Relaxed structures from a DFT study of interstitial F in amorphous In-Ga-Zn oxide (In:Ga:Zn = 3:1:2)

They can include metastable forms and reference structures, such as a clean host or a free molecule. Learned potentials proposed many of the starting structures, and made any amorphous part.

A periodic cell (FGa12In36O96Zn24, charge -1), relaxed in r2SCAN:
169
Lattice="12.8884 0 0 0 12.8884 0 0 0 12.8884" pbc="T T T"
In 10.532 2.038 0.016
Ga 4.204 7.364 0.001
Zn 3.475 1.172 0.067
O 3.388 5.772 0.082
In 0.579 12.338 0.13
In 9.168 5.083 0.214
O 9.785 10.3 0.195
O 9.099 0.317 0.336
O 10.535 6.899 0.355
O 12.686 9.858 0.446
O 4.354 2.89 0.54
In 6.475 3.035 0.528
O 8.603 2.829 0.787
O 4.803 10.444 1.108
O 1.947 1.024 1.234
O 0.461 7.213 1.173
Zn 11.189 10.799 1.391
Ga 5.68 12.263 1.393
O 0.331 4.516 1.466
O 7.966 7.592 1.452
In 6.42 9.126 1.461
In 0.315 2.402 1.578
In 1.409 9.081 1.613
O 7.365 11.383 1.6
Zn 6.537 6.038 1.696
O 5.074 7.389 1.68
Ga 8.413 1.323 1.898
O 12.337 12.411 1.883
O 6.555 1.133 1.992
In 11.77 6.028 2.017
O 2.132 11.022 2.047
O 11.148 2.23 2.202
O 9.802 5.173 2.239
O 6.087 4.222 2.293
Zn 4.232 3.619 2.401
O 3.053 5.043 2.796
Zn 2.923 0.961 2.927
O 4.591 12.438 2.923
O 2.796 8.543 3.148
In 3.964 10.394 3.14
O 10.473 10.924 3.2
O 9.146 0.358 3.264
Zn 11.081 0.456 3.327
In 9.052 6.993 3.274
O 11.057 7.58 3.284
O 6.041 9.711 3.42
In 8.409 11.08 3.442
O 1.143 2.498 3.478
In 0.732 11.733 3.486
O 8.334 2.959 3.601
In 3.824 6.754 3.571
O 0.192 9.688 3.606
O 7.111 6.357 3.741
O 4.169 2.211 3.81
In 10.303 3.706 3.762
In 1.297 4.602 3.786
O 12.114 4.92 3.949
In 5.759 0.808 4.083
O 8.736 9.019 4.235
In 6.908 4.244 4.306
O 2.222 0.005 4.457
In 11.057 9.398 4.454
O 1.703 6.571 4.697
O 12.386 0.08 4.786
In 6.711 8.337 4.781
O 7.306 12.207 4.79
Zn 8.486 1.407 4.886
Zn 11.576 6.434 5.034
In 1.477 8.735 4.972
O 5.066 4.641 5.138
O 9.763 5.687 5.061
O 10.262 2.107 5.231
O 3.529 10.24 5.214
O 4.762 7.434 5.317
In 0.983 1.755 5.396
Zn 3.802 3.238 5.541
O 6.688 1.938 5.594
O 1.973 3.894 5.718
O 12.055 8.07 5.862
O 1.076 10.571 6.22
In 2.953 11.96 6.247
O 7.244 7.223 6.437
O 6.382 9.74 6.446
Ga 6.644 11.528 6.384
O 5.135 12.634 6.391
Zn 4.191 8.922 6.477
O 10.816 10.51 6.469
Zn 8.849 6.166 6.645
O 12.544 2.829 6.717
O 7.52 4.619 6.679
In 2.091 5.941 6.662
In 5.672 5.805 6.766
In 12.543 12.031 6.754
Ga 10.848 2.171 6.94
O 2.224 8.118 6.895
O 1.469 0.5 6.995
Ga 5.662 1.436 7.124
O 3.974 2.102 7.12
Zn 10.924 8.649 7.356
Zn 9.695 11.761 7.444
O 11.056 0.444 7.645
O 3.832 5.584 7.71
O 7.82 12.04 7.706
O 9.729 3.085 8.049
O 0.55 5.496 7.996
In 1.018 9.403 8.022
Ga 7.962 3.599 8.122
O 9.349 7.669 8.073
In 7.078 8.472 8.069
Ga 0.4 3.669 8.168
O 6.667 2.321 8.428
O 4.644 8.973 8.394
O 3.077 11.762 8.41
In 2.772 1.133 8.677
O 12.827 11.147 8.72
O 6.19 6.617 8.847
O 12.227 8.467 8.857
O 2.019 3.16 8.966
Zn 4.332 7.185 9.17
Ga 3.777 10.329 9.317
Zn 3.151 4.694 9.398
Zn 12.676 6.539 9.443
O 10.012 11.56 9.43
O 4.792 0.887 9.579
O 12.196 3.095 9.57
O 10.9 5.794 9.639
Zn 8.049 11.335 9.564
O 7.525 9.512 9.703
In 11.483 0.374 9.805
O 0.787 0.714 9.751
O 8.131 4.389 9.785
Ga 9.749 7.167 9.843
O 2.111 9.6 9.821
Ga 5.68 2.454 10.039
In 10.266 3.818 10.057
O 2.884 6.495 10.097
In 11.435 10.219 10.097
Zn 1.253 11.705 10.17
O 4.908 4.119 10.409
In 6.691 5.732 10.735
O 10.052 1.613 10.771
O 4.769 10.645 10.82
In 0.837 2.465 10.906
Zn 5.479 12.531 10.945
Zn 2.115 8.016 10.958
O 10.532 8.561 10.961
Zn 6.151 9.225 11.026
O 8.482 6.861 11.149
F 2.88 1.679 11.156
O 7.497 12.157 11.242
O 0.445 6.967 11.276
O 12.176 11.819 11.284
Zn 8.298 1.058 11.391
O 6.714 2.114 11.507
O 5.438 7.467 11.513
O 1.788 4.024 11.737
O 2.163 11.78 11.873
Zn 3.733 4.103 12.044
O 10.615 4.015 12.133
In 12.057 8.077 12.461
O 7.309 9.661 12.514
Zn 3.562 10.675 12.534
O 12.611 1.581 12.565
In 8.979 8.357 12.599
O 2.839 8.666 12.724
O 4.901 12.84 12.749
O 7.078 5.076 12.767
Ga 8.325 11.408 12.832
In 1.332 5.658 12.861

A periodic cell (FGa12In36O96Zn24, charge -1), relaxed in HSE06:
169
Lattice="12.8884 0 0 0 12.8884 0 0 0 12.8884" pbc="T T T"
In 10.548 2.039 0.022
Zn 3.484 1.205 0.085
O 3.357 5.77 0.122
In 0.56 12.387 0.109
In 9.195 5.069 0.238
O 9.764 10.273 0.184
O 9.131 0.268 0.315
O 10.524 6.888 0.336
O 12.663 9.815 0.446
O 4.39 2.906 0.542
In 6.51 3.036 0.54
O 8.621 2.776 0.827
O 4.793 10.438 1.113
O 0.46 7.204 1.156
O 1.952 1.047 1.262
O 0.318 4.515 1.438
O 7.965 7.601 1.442
Zn 11.181 10.786 1.369
Ga 5.658 12.232 1.391
In 6.396 9.107 1.451
In 0.327 2.417 1.6
In 1.396 9.085 1.599
O 7.363 11.394 1.591
Zn 6.542 6.057 1.665
O 5.055 7.383 1.667
Ga 8.413 1.202 1.831
O 12.342 12.394 1.866
O 6.562 1.122 1.979
In 11.785 6.039 2.015
O 2.135 11.005 2.062
O 11.164 2.222 2.199
O 9.826 5.188 2.238
O 6.102 4.244 2.278
Zn 4.252 3.631 2.408
Zn 2.952 0.932 2.945
O 3.072 5.038 2.868
O 4.595 12.433 2.929
O 2.749 8.556 3.159
In 3.952 10.391 3.151
O 10.438 10.938 3.176
O 9.115 0.392 3.302
Zn 11.069 0.455 3.327
In 9.06 7.016 3.262
O 11.053 7.605 3.254
O 5.998 9.653 3.397
In 8.389 11.069 3.438
O 1.116 2.524 3.51
In 3.793 6.797 3.546
In 0.734 11.741 3.467
O 0.172 9.718 3.615
O 8.352 3.078 3.686
O 7.122 6.396 3.72
O 4.199 2.2 3.803
In 10.326 3.728 3.756
In 1.306 4.605 3.829
O 12.124 4.94 3.931
In 5.8 0.809 4.045
O 8.722 9.024 4.219
In 6.912 4.333 4.278
In 11.043 9.423 4.427
O 2.208 12.886 4.463
O 1.669 6.578 4.708
O 7.201 12.119 4.731
O 12.389 0.067 4.782
In 6.698 8.328 4.78
Zn 8.509 1.517 4.889
Zn 11.573 6.461 5.006
In 1.415 8.729 4.978
O 9.765 5.739 5.05
O 10.311 2.141 5.231
O 5.126 4.597 5.202
O 3.542 10.265 5.219
O 4.747 7.412 5.29
In 0.969 1.734 5.396
Zn 3.82 3.216 5.543
O 6.709 1.837 5.616
O 2.002 3.91 5.735
O 12.052 8.102 5.825
O 1.085 10.57 6.237
In 2.954 11.958 6.261
O 7.221 7.209 6.432
O 6.388 9.71 6.441
O 10.825 10.527 6.438
Ga 6.626 11.501 6.371
Zn 4.169 8.902 6.451
O 5.122 12.581 6.5
Zn 8.845 6.17 6.646
O 12.572 2.822 6.738
O 7.546 4.628 6.746
In 2.109 5.952 6.655
In 12.551 12.024 6.749
In 5.691 5.781 6.802
Ga 10.871 2.177 6.948
O 2.2 8.123 6.878
O 1.48 0.499 6.989
Ga 5.676 1.395 7.144
O 3.996 2.079 7.122
Zn 10.93 8.676 7.331
Zn 9.71 11.771 7.431
O 11.074 0.444 7.64
O 3.837 5.619 7.719
O 7.832 12.01 7.667
O 0.587 5.505 7.998
In 1.02 9.41 8.025
O 9.742 3.059 8.071
O 9.35 7.7 8.056
In 7.073 8.463 8.055
Ga 7.974 3.576 8.156
Ga 0.431 3.682 8.171
O 6.674 2.301 8.446
O 4.614 8.984 8.376
O 3.033 11.775 8.449
In 2.782 1.146 8.668
O 12.82 11.147 8.719
O 12.226 8.478 8.834
O 6.194 6.624 8.859
O 2.042 3.155 8.964
Zn 4.328 7.196 9.152
Ga 3.763 10.33 9.316
Zn 3.169 4.699 9.408
Zn 12.653 6.539 9.424
O 10.018 11.546 9.417
Zn 8.049 11.326 9.536
O 4.777 0.907 9.614
O 12.225 3.178 9.589
O 10.874 5.811 9.625
O 0.746 0.74 9.744
O 7.484 9.518 9.676
In 11.474 0.349 9.803
O 8.143 4.369 9.815
Ga 9.746 7.201 9.823
O 2.106 9.583 9.809
Ga 5.696 2.453 10.061
In 10.28 3.832 10.058
O 2.932 6.49 10.149
In 11.444 10.222 10.095
Zn 1.26 11.736 10.148
O 4.928 4.117 10.427
In 6.715 5.739 10.736
O 10.082 1.603 10.783
O 4.752 10.639 10.819
In 0.829 2.476 10.903
Zn 2.104 8.01 10.954
O 10.55 8.569 10.952
Zn 6.14 9.215 11.022
Zn 5.467 12.525 10.96
O 8.465 6.916 11.107
F 2.83 1.638 11.182
O 7.501 12.146 11.227
O 0.435 6.958 11.267
O 12.161 11.818 11.283
Zn 8.317 1.041 11.381
O 6.737 2.108 11.524
O 5.456 7.45 11.546
O 1.801 4.024 11.72
O 2.119 11.759 11.882
O 10.596 3.999 12.131
Zn 3.743 4.123 12.062
In 12.048 8.054 12.453
O 7.292 9.648 12.52
Zn 3.542 10.673 12.534
O 12.624 1.6 12.581
In 8.97 8.347 12.591
O 2.829 8.659 12.725
O 7.133 5.068 12.763
In 1.314 5.645 12.838
Ga 8.306 11.371 12.811
O 4.88 12.832 12.761
Ga 4.182 7.35 12.878
